Relaxed structures from a DFT study of Si at the coincidence interface of Mo(110) with Si-terminated 3C-SiC(111)

They can include metastable forms and reference structures, such as a clean host or a free molecule. Learned potentials proposed many of the starting structures, and made any amorphous part.

A periodic cell (C40Mo69Si41), relaxed in r2SCAN with the first 32 atoms held:
150
Lattice="-2.7286 7.7175 0 -10.9142 0 0 0.1092 -0.5503 23.1472" pbc="T T T"
Si -10.949 0.038 20.033
Si -5.492 0.038 20.033
Si -10.917 6.227 20.016
Si -5.46 6.227 20.016
Si -8.182 1.572 20.094
Si -2.725 1.572 20.094
Si -10.912 3.148 20.081
Si -5.455 3.148 20.081
Si -8.202 4.701 20.083
Si -2.745 4.701 20.083
C -7.278 0.025 20.551
C -1.821 0.025 20.551
C -10.006 4.699 20.576
C -4.549 4.699 20.576
C -12.711 6.24 20.667
C -7.254 6.24 20.667
C -10.028 1.592 20.796
C -4.571 1.592 20.796
C -7.26 3.145 20.77
C -1.803 3.145 20.77
Mo -10.318 -0.107 22.623
Mo -4.861 -0.107 22.623
Mo -8.581 2.448 22.64
Mo -3.124 2.448 22.64
Mo -12.339 5.031 22.587
Mo -6.882 5.031 22.587
Mo -7.63 -0.115 22.688
Mo -2.173 -0.115 22.688
Mo -11.343 2.441 22.689
Mo -5.886 2.441 22.689
Mo -9.587 5.02 22.696
Mo -4.13 5.02 22.696
Mo -9.594 1.697 1.727
Mo -6.855 1.715 1.69
Mo -4.136 1.698 1.726
Mo -1.4 1.716 1.685
Mo -10.535 4.267 1.678
Mo -7.802 4.281 1.719
Mo -5.079 4.265 1.681
Mo -2.345 4.282 1.718
Mo -11.443 6.834 1.722
Mo -5.988 6.833 1.72
Mo -8.682 6.853 1.733
Mo -3.227 6.85 1.728
Mo -10.506 0.407 3.93
Mo -5.054 0.405 3.94
Mo -2.32 0.398 3.938
Mo -11.412 2.983 3.926
Mo -8.678 2.98 3.929
Mo -3.227 2.978 3.924
Mo -12.319 5.547 3.945
Mo -6.86 5.536 3.931
Mo -4.131 5.549 3.949
Mo -7.775 0.4 3.961
Mo -5.947 2.966 3.956
Mo -9.591 5.558 3.954
Mo -1.388 1.703 6.114
Mo -11.399 6.828 6.149
Mo -5.954 6.804 6.114
Mo -9.596 1.7 6.153
Mo -6.847 1.688 6.169
Mo -4.107 1.665 6.208
Mo -7.76 4.248 6.177
Mo -5.01 4.23 6.165
Mo -2.299 4.236 6.178
Mo -10.476 4.251 6.163
Mo -8.668 6.823 6.175
Mo -3.21 6.824 6.167
Si -2.288 0.361 8.094
Mo -7.849 0.445 8.344
Mo -10.533 0.36 8.387
Mo -11.387 2.92 8.448
Mo -8.683 2.98 8.43
Mo -12.233 5.453 8.417
Mo -6.732 5.477 8.43
Mo -9.512 5.601 8.425
Mo -4.043 5.555 8.386
Mo -5.006 0.353 8.474
Mo -5.901 2.945 8.451
Mo -3.202 2.911 8.465
Mo -1.838 0.008 10.462
Mo -7.148 -0.05 10.614
Mo -9.987 1.658 10.612
Mo -7.375 3.25 10.637
Mo -10.22 4.652 10.617
Mo -4.758 4.671 10.616
Mo -13.022 6.321 10.623
Mo -4.591 1.701 10.657
Mo -1.915 3.298 10.665
Mo -7.534 6.266 10.673
Si -0.131 0.103 12.503
Si -8.276 1.62 12.512
Si -2.822 1.627 12.502
Si -11.027 3.167 12.53
Si -5.577 3.176 12.537
Si -8.315 4.717 12.539
Si -2.858 4.729 12.531
Si -11.039 6.264 12.501
Si -5.566 6.285 12.484
Si -5.557 0.097 12.567
C -1.921 0.097 13.14
C -10.103 1.626 13.123
C -4.638 1.64 13.146
C -7.38 3.169 13.149
C -1.921 3.175 13.141
C -10.119 4.714 13.143
C -4.66 4.727 13.136
C -12.846 6.276 13.138
C -7.375 0.083 13.156
C -7.368 6.262 13.153
Si -7.35 0.072 15.044
Si -1.893 0.077 15.035
Si -10.077 1.617 15.027
Si -4.617 1.623 15.038
Si -7.353 3.157 15.039
Si -1.896 3.162 15.03
Si -10.081 4.706 15.036
Si -4.624 4.71 15.032
Si -7.34 6.245 15.038
Si -12.805 6.252 15.03
C -9.157 0.079 15.634
C -3.697 0.08 15.635
C -6.431 1.614 15.647
C -0.974 1.618 15.638
C -9.163 3.159 15.642
C -3.703 3.166 15.644
C -11.889 4.7 15.631
C -6.428 4.694 15.637
C -9.15 6.243 15.639
C -3.696 6.248 15.635
Si -9.132 0.065 17.537
Si -3.673 0.065 17.537
Si -11.864 4.691 17.536
Si -6.406 4.688 17.54
Si -9.134 6.23 17.546
Si -3.678 6.232 17.544
Si -6.412 1.608 17.555
Si -0.955 1.609 17.551
Si -9.141 3.153 17.556
Si -3.682 3.156 17.556
C -10.931 0.065 18.141
C -5.473 0.064 18.141
C -10.951 6.232 18.111
C -5.494 6.232 18.112
C -8.229 1.617 18.173
C -2.771 1.618 18.172
C -10.953 3.138 18.167
C -5.494 3.137 18.169
C -8.201 4.685 18.16
C -2.744 4.688 18.16

A periodic cell (C40Mo69Si41), relaxed in r2SCAN with the first 32 atoms held:
150
Lattice="-2.7286 7.7175 0 -10.9142 0 0 0.1092 -0.5503 23.1472" pbc="T T T"
Si -10.949 0.038 20.033
Si -5.492 0.038 20.033
Si -10.917 6.227 20.016
Si -5.46 6.227 20.016
Si -8.182 1.572 20.094
Si -2.725 1.572 20.094
Si -10.912 3.148 20.081
Si -5.455 3.148 20.081
Si -8.202 4.701 20.083
Si -2.745 4.701 20.083
C -7.278 0.025 20.551
C -1.821 0.025 20.551
C -10.006 4.699 20.576
C -4.549 4.699 20.576
C -12.711 6.24 20.667
C -7.254 6.24 20.667
C -10.028 1.592 20.796
C -4.571 1.592 20.796
C -7.26 3.145 20.77
C -1.803 3.145 20.77
Mo -10.318 -0.107 22.623
Mo -4.861 -0.107 22.623
Mo -8.581 2.448 22.64
Mo -3.124 2.448 22.64
Mo -12.339 5.031 22.587
Mo -6.882 5.031 22.587
Mo -7.63 -0.115 22.688
Mo -2.173 -0.115 22.688
Mo -11.343 2.441 22.689
Mo -5.886 2.441 22.689
Mo -9.587 5.02 22.696
Mo -4.13 5.02 22.696
Mo -9.616 1.731 1.726
Mo -4.159 1.734 1.729
Mo -6.879 1.751 1.692
Mo -1.422 1.753 1.69
Mo -10.557 4.301 1.68
Mo -7.825 4.318 1.713
Mo -5.102 4.299 1.678
Mo -2.368 4.319 1.72
Mo -11.466 6.871 1.724
Mo -8.708 6.889 1.731
Mo -6.007 6.873 1.721
Mo -3.251 6.885 1.734
Mo -10.555 0.473 3.938
Mo -5.102 0.482 3.935
Mo -11.461 3.039 3.94
Mo -8.731 3.04 3.916
Mo -6.006 3.045 3.936
Mo -3.281 3.056 3.945
Mo -12.359 5.612 3.944
Mo -9.64 5.627 3.948
Mo -6.901 5.611 3.925
Mo -7.819 0.465 3.965
Mo -2.363 0.476 3.951
Mo -4.179 5.627 3.957
Mo -10.539 4.335 6.143
Mo -7.835 4.337 6.14
Mo -6.01 6.954 6.119
Mo -9.655 1.783 6.17
Mo -6.926 1.797 6.166
Mo -4.213 1.804 6.167
Mo -1.463 1.781 6.162
Mo -2.374 4.339 6.172
Mo -5.112 4.369 6.201
Mo -11.481 6.929 6.158
Mo -8.731 6.925 6.174
Mo -3.271 6.917 6.178
Si -6.92 5.685 8.142
Mo -10.627 0.464 8.435
Mo -5.192 0.509 8.398
Mo -2.513 0.537 8.426
Mo -7.919 0.566 8.423
Mo -11.427 3.049 8.41
Mo -8.732 3.111 8.437
Mo -3.3 3.077 8.432
Mo -12.31 5.554 8.373
Mo -9.597 5.702 8.389
Mo -4.184 5.709 8.448
Mo -5.997 3.14 8.455
Mo -7.382 6.207 10.498
Mo -7.075 -0.135 10.647
Mo -9.933 1.566 10.627
Mo -4.448 1.557 10.623
Mo -1.845 3.054 10.631
Mo -4.62 4.509 10.635
Mo -10.145 4.557 10.601
Mo -12.877 6.272 10.624
Mo -1.639 -0.107 10.675
Mo -7.296 2.923 10.658
Si -5.434 -0.036 12.524
Si -8.191 1.499 12.54
Si -2.729 1.52 12.532
Si -10.942 3.066 12.521
Si -5.483 3.051 12.53
Si -8.209 4.613 12.457
Si -2.765 4.623 12.507
Si -5.483 6.146 12.492
Si -10.941 6.157 12.514
Si -10.914 -0.008 12.574
C -7.268 -0.033 13.147
C -4.546 1.514 13.137
C -7.291 3.062 13.137
C -1.829 3.075 13.14
C -10.016 4.609 13.119
C -4.567 4.605 13.138
C -7.275 6.138 13.13
C -1.827 -0.023 13.151
C -10.009 1.531 13.15
C -12.739 6.156 13.162
Si -7.28 -0.003 15.036
Si -1.831 -0.002 15.038
Si -4.558 1.544 15.034
Si -10.015 1.551 15.043
Si -7.292 3.089 15.027
Si -1.833 3.09 15.034
Si -10.013 4.632 15.021
Si -4.56 4.632 15.029
Si -12.737 6.172 15.047
Si -7.28 6.166 15.028
C -9.094 0.012 15.635
C -3.642 0.006 15.63
C -6.375 1.548 15.64
C -0.919 1.548 15.643
C -9.103 3.097 15.643
C -3.646 3.093 15.641
C -11.823 4.627 15.635
C -6.37 4.626 15.632
C -9.091 6.173 15.633
C -3.637 6.175 15.64
Si -9.096 0.026 17.537
Si -3.642 0.023 17.535
Si -11.826 4.648 17.539
Si -6.372 4.649 17.537
Si -9.099 6.189 17.543
Si -3.644 6.19 17.546
Si -6.379 1.569 17.55
Si -0.923 1.568 17.553
Si -9.105 3.117 17.556
Si -3.649 3.114 17.555
C -10.901 0.03 18.141
C -5.445 0.03 18.14
C -10.92 6.197 18.111
C -5.465 6.196 18.111
C -8.199 1.584 18.171
C -2.744 1.582 18.17
C -10.922 3.102 18.169
C -5.466 3.102 18.168
C -8.171 4.653 18.161
C -2.714 4.652 18.16

A periodic cell (C40Mo69Si41), relaxed in r2SCAN with the first 32 atoms held:
150
Lattice="-2.7286 7.7175 0 -10.9142 0 0 0.1092 -0.5503 23.1472" pbc="T T T"
Si -10.949 0.038 20.033
Si -5.492 0.038 20.033
Si -10.917 6.227 20.016
Si -5.46 6.227 20.016
Si -8.182 1.572 20.094
Si -2.725 1.572 20.094
Si -10.912 3.148 20.081
Si -5.455 3.148 20.081
Si -8.202 4.701 20.083
Si -2.745 4.701 20.083
C -7.278 0.025 20.551
C -1.821 0.025 20.551
C -10.006 4.699 20.576
C -4.549 4.699 20.576
C -12.711 6.24 20.667
C -7.254 6.24 20.667
C -10.028 1.592 20.796
C -4.571 1.592 20.796
C -7.26 3.145 20.77
C -1.803 3.145 20.77
Mo -10.318 -0.107 22.623
Mo -4.861 -0.107 22.623
Mo -8.581 2.448 22.64
Mo -3.124 2.448 22.64
Mo -12.339 5.031 22.587
Mo -6.882 5.031 22.587
Mo -7.63 -0.115 22.688
Mo -2.173 -0.115 22.688
Mo -11.343 2.441 22.689
Mo -5.886 2.441 22.689
Mo -9.587 5.02 22.696
Mo -4.13 5.02 22.696
Mo -9.604 1.712 1.728
Mo -6.869 1.727 1.692
Mo -4.15 1.712 1.728
Mo -1.414 1.728 1.691
Mo -10.549 4.278 1.68
Mo -7.815 4.297 1.718
Mo -5.092 4.277 1.68
Mo -2.363 4.296 1.72
Mo -11.459 6.847 1.718
Mo -5.999 6.848 1.727
Mo -8.698 6.865 1.733
Mo -3.241 6.869 1.73
Mo -10.542 0.429 3.939
Mo -5.078 0.43 3.939
Mo -11.447 3.003 3.933
Mo -8.709 2.999 3.923
Mo -5.988 3.002 3.936
Mo -3.254 3.007 3.93
Mo -12.342 5.571 3.939
Mo -6.879 5.567 3.938
Mo -7.803 0.422 3.958
Mo -2.358 0.432 3.972
Mo -9.613 5.581 3.958
Mo -4.161 5.586 3.956
Mo -9.654 1.725 6.146
Mo -6.892 1.717 6.154
Mo -4.208 1.742 6.184
Mo -1.441 1.727 6.161
Mo -10.51 4.282 6.152
Mo -7.79 4.266 6.174
Mo -5.057 4.286 6.168
Mo -2.34 4.286 6.172
Mo -8.701 6.846 6.155
Mo -11.444 6.869 6.157
Mo -5.986 6.867 6.165
Mo -3.249 6.862 6.163
Mo -10.589 0.412 8.43
Mo -5.134 0.375 8.415
Mo -7.862 0.512 8.364
Mo -2.435 0.487 8.379
Si -5.939 2.918 8.42
Mo -11.385 2.998 8.409
Mo -8.714 2.998 8.396
Mo -3.272 3.014 8.429
Mo -6.805 5.436 8.405
Mo -12.264 5.51 8.397
Mo -9.552 5.622 8.408
Mo -4.093 5.644 8.42
Mo -7.13 -0.14 10.626
Mo -1.654 -0.063 10.642
Mo -9.94 1.639 10.621
Mo -4.534 1.669 10.559
Mo -7.297 3.213 10.589
Mo -1.884 3.17 10.62
Mo -10.191 4.606 10.598
Mo -4.702 4.613 10.603
Mo -12.927 6.275 10.648
Mo -7.426 6.3 10.623
Si -5.496 0.063 12.542
Si -8.213 1.585 12.496
Si -2.778 1.586 12.499
Si -10.982 3.125 12.521
Si -5.525 3.133 12.517
Si -8.257 4.682 12.489
Si -2.807 4.682 12.514
Si -10.978 6.219 12.518
Si -5.513 6.226 12.508
Si -10.947 0.062 12.559
C -7.317 0.047 13.145
C -1.861 0.053 13.145
C -10.034 1.599 13.135
C -4.59 1.6 13.132
C -7.324 3.137 13.127
C -1.872 3.132 13.134
C -10.058 4.669 13.132
C -4.607 4.674 13.139
C -7.321 6.225 13.139
C -12.78 6.219 13.157
Si -7.311 0.046 15.034
Si -1.856 0.048 15.035
Si -10.035 1.595 15.033
Si -4.583 1.597 15.033
Si -7.316 3.134 15.025
Si -1.859 3.132 15.03
Si -10.04 4.676 15.028
Si -4.586 4.678 15.032
Si -12.764 6.217 15.042
Si -7.308 6.217 15.03
C -9.12 0.053 15.634
C -3.666 0.054 15.629
C -6.399 1.592 15.638
C -0.939 1.591 15.639
C -9.124 3.137 15.641
C -3.669 3.138 15.642
C -11.85 4.668 15.633
C -6.395 4.67 15.63
C -9.118 6.218 15.634
C -3.662 6.219 15.637
Si -9.11 0.05 17.536
Si -3.655 0.05 17.534
Si -11.842 4.673 17.538
Si -6.387 4.674 17.537
Si -9.115 6.215 17.543
Si -3.658 6.216 17.544
Si -6.393 1.594 17.55
Si -0.935 1.593 17.551
Si -9.118 3.14 17.555
Si -3.662 3.14 17.555
C -10.913 0.052 18.14
C -5.457 0.052 18.139
C -10.933 6.218 18.111
C -5.477 6.219 18.11
C -8.211 1.604 18.171
C -2.754 1.604 18.17
C -10.934 3.123 18.168
C -5.478 3.124 18.167
C -8.184 4.674 18.16
C -2.726 4.674 18.159

A periodic cell (C40Mo69Si41), relaxed in r2SCAN with the first 32 atoms held:
150
Lattice="-2.7286 7.7175 0 -10.9142 0 0 0.1092 -0.5503 23.1472" pbc="T T T"
Si -10.949 0.038 20.033
Si -5.492 0.038 20.033
Si -10.917 6.227 20.016
Si -5.46 6.227 20.016
Si -8.182 1.572 20.094
Si -2.725 1.572 20.094
Si -10.912 3.148 20.081
Si -5.455 3.148 20.081
Si -8.202 4.701 20.083
Si -2.745 4.701 20.083
C -7.278 0.025 20.551
C -1.821 0.025 20.551
C -10.006 4.699 20.576
C -4.549 4.699 20.576
C -12.711 6.24 20.667
C -7.254 6.24 20.667
C -10.028 1.592 20.796
C -4.571 1.592 20.796
C -7.26 3.145 20.77
C -1.803 3.145 20.77
Mo -10.318 -0.107 22.623
Mo -4.861 -0.107 22.623
Mo -8.581 2.448 22.64
Mo -3.124 2.448 22.64
Mo -12.339 5.031 22.587
Mo -6.882 5.031 22.587
Mo -7.63 -0.115 22.688
Mo -2.173 -0.115 22.688
Mo -11.343 2.441 22.689
Mo -5.886 2.441 22.689
Mo -9.587 5.02 22.696
Mo -4.13 5.02 22.696
Mo -9.61 1.704 1.729
Mo -6.872 1.72 1.688
Mo -4.153 1.705 1.726
Mo -1.42 1.721 1.693
Mo -10.551 4.268 1.679
Mo -7.819 4.29 1.72
Mo -5.094 4.27 1.683
Mo -2.362 4.292 1.718
Mo -11.46 6.843 1.724
Mo -6.004 6.84 1.722
Mo -8.699 6.859 1.731
Mo -3.245 6.859 1.731
Mo -10.551 0.415 3.938
Mo -5.087 0.418 3.934
Mo -11.448 2.988 3.937
Mo -8.707 2.979 3.939
Mo -5.993 2.984 3.937
Mo -3.261 2.989 3.93
Mo -12.355 5.552 3.939
Mo -9.631 5.567 3.946
Mo -6.89 5.551 3.936
Mo -7.816 0.41 3.958
Mo -2.355 0.412 3.956
Mo -4.182 5.574 3.959
Mo -8.722 6.829 6.147
Mo -9.66 1.704 6.163
Mo -6.882 1.683 6.195
Mo -4.2 1.701 6.163
Mo -1.457 1.7 6.167
Mo -7.815 4.237 6.157
Mo -10.52 4.261 6.155
Mo -5.061 4.256 6.163
Mo -2.356 4.263 6.16
Mo -11.477 6.848 6.15
Mo -6.02 6.847 6.17
Mo -3.269 6.842 6.162
Si -5.257 0.279 8.42
Mo -10.65 0.398 8.438
Mo -7.961 0.436 8.373
Mo -2.546 0.417 8.399
Mo -5.932 2.932 8.433
Mo -11.409 2.976 8.422
Mo -8.736 2.978 8.424
Mo -3.277 2.985 8.42
Mo -6.854 5.421 8.369
Mo -12.301 5.456 8.396
Mo -9.545 5.638 8.404
Mo -4.125 5.613 8.415
Mo -7.113 -0.051 10.59
Mo -1.655 -0.036 10.64
Mo -9.947 1.63 10.624
Mo -4.512 1.608 10.596
Mo -1.878 3.202 10.623
Mo -7.344 3.26 10.63
Mo -10.199 4.63 10.599
Mo -4.719 4.616 10.607
Mo -12.905 6.291 10.629
Mo -7.362 6.366 10.569
Si -5.491 0.071 12.537
Si -8.214 1.604 12.504
Si -2.767 1.602 12.502
Si -5.518 3.143 12.512
Si -10.973 3.15 12.515
Si -8.247 4.724 12.499
Si -2.798 4.703 12.514
Si -5.512 6.239 12.51
Si -10.966 6.253 12.501
Si -10.942 0.074 12.555
C -7.307 0.072 13.149
C -1.853 0.066 13.141
C -10.033 1.617 13.134
C -4.582 1.612 13.122
C -7.32 3.161 13.126
C -1.864 3.151 13.133
C -10.051 4.702 13.126
C -4.6 4.688 13.136
C -12.769 6.241 13.152
C -7.314 6.249 13.157
Si -7.305 0.061 15.037
Si -1.849 0.06 15.034
Si -10.032 1.609 15.032
Si -4.577 1.609 15.027
Si -7.311 3.149 15.024
Si -1.853 3.145 15.029
Si -10.036 4.693 15.024
Si -4.582 4.69 15.03
Si -12.757 6.231 15.038
Si -7.303 6.235 15.041
C -9.115 0.067 15.633
C -3.658 0.069 15.631
C -6.392 1.606 15.636
C -0.934 1.603 15.638
C -3.665 3.149 15.639
C -9.121 3.151 15.638
C -11.845 4.681 15.631
C -6.39 4.683 15.633
C -9.114 6.232 15.638
C -3.656 6.231 15.635
Si -9.108 0.058 17.536
Si -3.651 0.06 17.535
Si -6.389 1.603 17.549
Si -11.839 4.68 17.537
Si -6.383 4.681 17.537
Si -9.113 6.223 17.545
Si -3.655 6.223 17.543
Si -0.932 1.601 17.55
Si -9.116 3.148 17.554
Si -3.659 3.147 17.554
C -10.911 0.058 18.14
C -5.454 0.059 18.139
C -10.932 6.225 18.111
C -5.474 6.226 18.11
C -8.208 1.612 18.17
C -2.751 1.612 18.171
C -10.932 3.13 18.166
C -5.475 3.131 18.167
C -8.181 4.681 18.16
C -2.724 4.68 18.158

A periodic cell (C40Mo69Si41), relaxed in r2SCAN with the first 32 atoms held:
150
Lattice="-2.7286 7.7175 0 -10.9142 0 0 0.1092 -0.5503 23.1472" pbc="T T T"
Si -10.949 0.038 20.033
Si -5.492 0.038 20.033
Si -10.917 6.227 20.016
Si -5.46 6.227 20.016
Si -8.182 1.572 20.094
Si -2.725 1.572 20.094
Si -10.912 3.148 20.081
Si -5.455 3.148 20.081
Si -8.202 4.701 20.083
Si -2.745 4.701 20.083
C -7.278 0.025 20.551
C -1.821 0.025 20.551
C -10.006 4.699 20.576
C -4.549 4.699 20.576
C -12.711 6.24 20.667
C -7.254 6.24 20.667
C -10.028 1.592 20.796
C -4.571 1.592 20.796
C -7.26 3.145 20.77
C -1.803 3.145 20.77
Mo -10.318 -0.107 22.623
Mo -4.861 -0.107 22.623
Mo -8.581 2.448 22.64
Mo -3.124 2.448 22.64
Mo -12.339 5.031 22.587
Mo -6.882 5.031 22.587
Mo -7.63 -0.115 22.688
Mo -2.173 -0.115 22.688
Mo -11.343 2.441 22.689
Mo -5.886 2.441 22.689
Mo -9.587 5.02 22.696
Mo -4.13 5.02 22.696
Mo -9.609 1.718 1.727
Mo -6.867 1.734 1.691
Mo -4.151 1.719 1.728
Mo -1.417 1.734 1.687
Mo -10.555 4.283 1.68
Mo -7.815 4.303 1.72
Mo -5.094 4.284 1.679
Mo -2.362 4.304 1.721
Mo -11.459 6.857 1.718
Mo -8.698 6.869 1.73
Mo -6.002 6.857 1.727
Mo -3.242 6.871 1.734
Mo -10.55 0.448 3.943
Mo -5.086 0.44 3.937
Mo -11.448 3.016 3.936
Mo -8.709 3.014 3.92
Mo -5.988 3.012 3.942
Mo -3.256 3.016 3.922
Mo -12.346 5.585 3.939
Mo -7.808 0.435 3.958
Mo -2.354 0.439 3.957
Mo -9.622 5.598 3.954
Mo -6.876 5.576 3.952
Mo -4.17 5.598 3.954
Mo -10.501 4.295 6.14
Mo -9.646 1.738 6.157
Mo -6.908 1.733 6.159
Mo -4.179 1.737 6.165
Mo -1.462 1.756 6.17
Mo -7.809 4.292 6.168
Mo -5.037 4.282 6.179
Mo -2.357 4.307 6.162
Mo -11.462 6.884 6.155
Mo -8.711 6.871 6.16
Mo -6.003 6.886 6.168
Mo -3.264 6.887 6.154
Mo -10.621 0.439 8.427
Mo -5.157 0.426 8.425
Mo -7.923 0.478 8.392
Mo -2.457 0.562 8.412
Mo -11.424 3.022 8.39
Mo -8.743 3.013 8.413
Mo -5.95 2.999 8.413
Si -3.305 3.118 8.424
Mo -12.322 5.477 8.364
Mo -6.843 5.493 8.387
Mo -9.577 5.649 8.415
Mo -4.128 5.696 8.409
Mo -7.108 -0.082 10.645
Mo -9.943 1.608 10.616
Mo -4.506 1.627 10.604
Mo -1.885 3.053 10.591
Mo -7.331 3.164 10.614
Mo -10.196 4.59 10.602
Mo -4.689 4.587 10.557
Mo -12.906 6.303 10.613
Mo -7.448 6.28 10.625
Mo -1.689 -0.1 10.652
Si -8.215 1.573 12.512
Si -2.765 1.559 12.519
Si -10.982 3.104 12.512
Si -5.514 3.115 12.512
Si -8.261 4.669 12.502
Si -2.793 4.659 12.479
Si -10.97 6.208 12.508
Si -5.51 6.188 12.51
Si -10.94 0.033 12.553
Si -5.483 0.041 12.56
C -7.309 0.034 13.148
C -1.853 0.021 13.144
C -10.037 1.577 13.136
C -4.579 1.58 13.138
C -7.318 3.123 13.133
C -1.869 3.113 13.13
C -4.592 4.649 13.135
C -10.062 4.653 13.13
C -12.768 6.195 13.148
C -7.313 6.2 13.152
Si -7.308 0.035 15.037
Si -1.849 0.032 15.035
Si -10.034 1.582 15.034
Si -4.577 1.583 15.037
Si -7.31 3.124 15.029
Si -1.855 3.122 15.027
Si -10.04 4.665 15.027
Si -4.577 4.663 15.03
Si -12.76 6.202 15.035
Si -7.301 6.204 15.039
C -9.118 0.041 15.632
C -3.659 0.042 15.633
C -6.394 1.581 15.64
C -0.936 1.58 15.638
C -9.121 3.126 15.64
C -3.663 3.125 15.644
C -11.847 4.657 15.633
C -6.387 4.658 15.634
C -9.115 6.206 15.635
C -3.656 6.206 15.637
Si -9.109 0.043 17.535
Si -3.651 0.044 17.536
Si -11.84 4.666 17.537
Si -6.382 4.666 17.538
Si -9.113 6.208 17.544
Si -3.655 6.209 17.544
Si -6.39 1.587 17.552
Si -0.933 1.587 17.55
Si -9.116 3.133 17.555
Si -3.659 3.133 17.556
C -10.912 0.046 18.14
C -5.455 0.046 18.14
C -10.932 6.212 18.11
C -5.474 6.213 18.111
C -8.21 1.599 18.17
C -2.752 1.598 18.171
C -10.932 3.118 18.167
C -5.475 3.118 18.168
C -8.181 4.668 18.16
C -2.724 4.668 18.16

A periodic cell (C40Mo70Si41), relaxed in r2SCAN with the first 32 atoms held:
151
Lattice="-2.7286 7.7175 0 -10.9142 0 0 0.1092 -0.5503 23.1472" pbc="T T T"
Si -10.949 0.038 20.033
Si -5.492 0.038 20.033
Si -10.917 6.227 20.016
Si -5.46 6.227 20.016
Si -8.182 1.572 20.094
Si -2.725 1.572 20.094
Si -10.912 3.148 20.081
Si -5.455 3.148 20.081
Si -8.202 4.701 20.083
Si -2.745 4.701 20.083
C -7.278 0.025 20.551
C -1.821 0.025 20.551
C -10.006 4.699 20.576
C -4.549 4.699 20.576
C -12.711 6.24 20.667
C -7.254 6.24 20.667
C -10.028 1.592 20.796
C -4.571 1.592 20.796
C -7.26 3.145 20.77
C -1.803 3.145 20.77
Mo -10.318 -0.107 22.623
Mo -4.861 -0.107 22.623
Mo -8.581 2.448 22.64
Mo -3.124 2.448 22.64
Mo -12.339 5.031 22.587
Mo -6.882 5.031 22.587
Mo -7.63 -0.115 22.688
Mo -2.173 -0.115 22.688
Mo -11.343 2.441 22.689
Mo -5.886 2.441 22.689
Mo -9.587 5.02 22.696
Mo -4.13 5.02 22.696
Mo -9.607 1.716 1.706
Mo -6.87 1.731 1.673
Mo -4.145 1.72 1.704
Mo -1.409 1.733 1.671
Mo -10.546 4.283 1.662
Mo -7.816 4.302 1.696
Mo -5.093 4.281 1.659
Mo -2.355 4.303 1.7
Mo -11.456 6.852 1.699
Mo -8.694 6.873 1.709
Mo -5.999 6.852 1.702
Mo -3.241 6.87 1.71
Mo -10.533 0.444 3.905
Mo -7.8 0.439 3.914
Mo -5.078 0.436 3.899
Mo -2.346 0.439 3.92
Mo -11.441 3.01 3.906
Mo -8.706 3.017 3.895
Mo -5.982 3.017 3.899
Mo -3.254 3.009 3.888
Mo -12.338 5.573 3.898
Mo -9.617 5.592 3.92
Mo -6.88 5.58 3.903
Mo -4.159 5.599 3.916
Mo -9.646 1.747 6.121
Mo -6.882 1.746 6.092
Mo -1.436 1.742 6.12
Mo -4.169 1.755 6.116
Mo -10.5 4.289 6.126
Mo -7.8 4.297 6.134
Mo -5.066 4.29 6.107
Mo -2.345 4.292 6.113
Mo -11.437 6.881 6.088
Mo -8.691 6.869 6.104
Mo -5.987 6.885 6.096
Mo -3.253 6.879 6.102
Mo -7.841 0.505 8.199
Mo -12.288 5.529 8.235
Mo -5.064 0.444 8.325
Mo -2.403 0.519 8.338
Mo -4.173 5.632 8.3
Mo -10.608 0.41 8.385
Mo -11.397 3.011 8.397
Mo -8.714 3.033 8.393
Mo -5.961 2.986 8.387
Mo -3.249 3.058 8.401
Mo -6.859 5.528 8.372
Mo -9.537 5.656 8.407
Si -11.459 6.948 10.11
Mo -6.74 0.472 10.522
Mo -4.88 4.577 10.533
Mo -2.574 5.765 10.487
Mo -1.758 -0.116 10.642
Mo -9.894 1.547 10.603
Mo -4.395 1.668 10.569
Mo -10.291 4.682 10.63
Mo -1.884 3.097 10.665
Mo -7.357 3.243 10.651
Mo -7.419 6.298 10.653
Si -0.058 -0.011 12.529
Si -8.206 1.589 12.54
Si -10.98 3.097 12.533
Si -5.524 3.106 12.549
Si -8.267 4.698 12.541
Si -5.472 0.039 12.617
Si -2.774 1.545 12.578
Si -2.808 4.619 12.64
Si -10.994 6.218 12.56
Si -5.511 6.174 12.553
C -10.043 1.555 13.125
C -10.068 4.664 13.149
C -7.319 0.033 13.17
C -1.866 0.006 13.184
C -4.586 1.583 13.194
C -7.335 3.141 13.173
C -1.858 3.081 13.194
C -4.611 4.632 13.216
C -12.774 6.197 13.207
C -7.315 6.208 13.199
Si -10.04 1.573 15.036
Si -10.05 4.668 15.048
Si -7.311 0.041 15.065
Si -1.856 0.025 15.067
Si -4.58 1.589 15.081
Si -7.322 3.131 15.056
Si -1.853 3.108 15.078
Si -4.597 4.658 15.09
Si -12.771 6.208 15.081
Si -7.307 6.208 15.078
C -9.136 3.124 15.65
C -9.121 0.045 15.656
C -3.664 0.043 15.664
C -6.401 1.587 15.664
C -0.934 1.568 15.663
C -3.665 3.124 15.685
C -11.853 4.655 15.661
C -6.403 4.659 15.674
C -9.123 6.209 15.657
C -3.666 6.203 15.675
Si -9.111 0.046 17.551
Si -3.654 0.044 17.555
Si -6.395 1.589 17.567
Si -0.932 1.582 17.566
Si -9.125 3.132 17.563
Si -3.66 3.132 17.581
Si -11.843 4.666 17.555
Si -6.391 4.666 17.562
Si -9.118 6.209 17.558
Si -3.66 6.208 17.567
C -5.459 0.047 18.148
C -10.935 6.214 18.12
C -5.479 6.212 18.125
C -10.912 0.045 18.152
C -8.214 1.601 18.179
C -2.752 1.597 18.183
C -10.936 3.116 18.177
C -5.479 3.118 18.181
C -8.19 4.667 18.169
C -2.726 4.668 18.174
